Relaxed crystal structures

Cr2Ir (Fd-3m), relaxed in r2SCAN:
{"group": "Fd-3m", "origin": 2, "cell": {"a": 6.631}, "sites": [["Cr", "16c", 0, 0, 0], ["Ir", "8b", 0.375, 0.375, 0.375]]}

IrAl2 (Pnma), relaxed in r2SCAN:
{"group": "Pnma", "cell": {"a": 5.657, "b": 3.881, "c": 8.061}, "sites": [["Ir", "4c", 0.2487, 0.25, 0.1632], ["Al", "4c", 0.3477, 0.25, 0.4699], ["Al", "4c", 0.4398, 0.25, 0.8499]]}

U2Ir (C2/m), relaxed in r2SCAN:
{"group": "C2/m", "cell": {"a": 9.255, "b": 3.303, "c": 3.904, "beta": 97.87}, "sites": [["U", "4i", 0.3363, 0, 0.3575], ["Ir", "2a", 0, 0, 0]]}

Ca2Ir (I4/mcm), relaxed in r2SCAN:
{"group": "I4/mcm", "cell": {"a": 6.996, "c": 6.167}, "sites": [["Ca", "8h", 0.187, 0.687, 0], ["Ir", "4a", 0, 0, 0.25]]}

Ca2Ir (Fm-3m), relaxed in r2SCAN:
{"group": "Fm-3m", "cell": {"a": 6.83}, "sites": [["Ca", "8c", 0.25, 0.25, 0.25], ["Ir", "4a", 0, 0, 0]]}

Ac2Ir (Pnma), relaxed in r2SCAN:
{"group": "Pnma", "cell": {"a": 14.617, "b": 4.431, "c": 7.105}, "sites": [["Ac", "4c", 0.0385, 0.25, 0.2222], ["Ac", "4c", 0.2126, 0.25, 0.7863], ["Ir", "4c", 0.3673, 0.25, 0.5133]]}
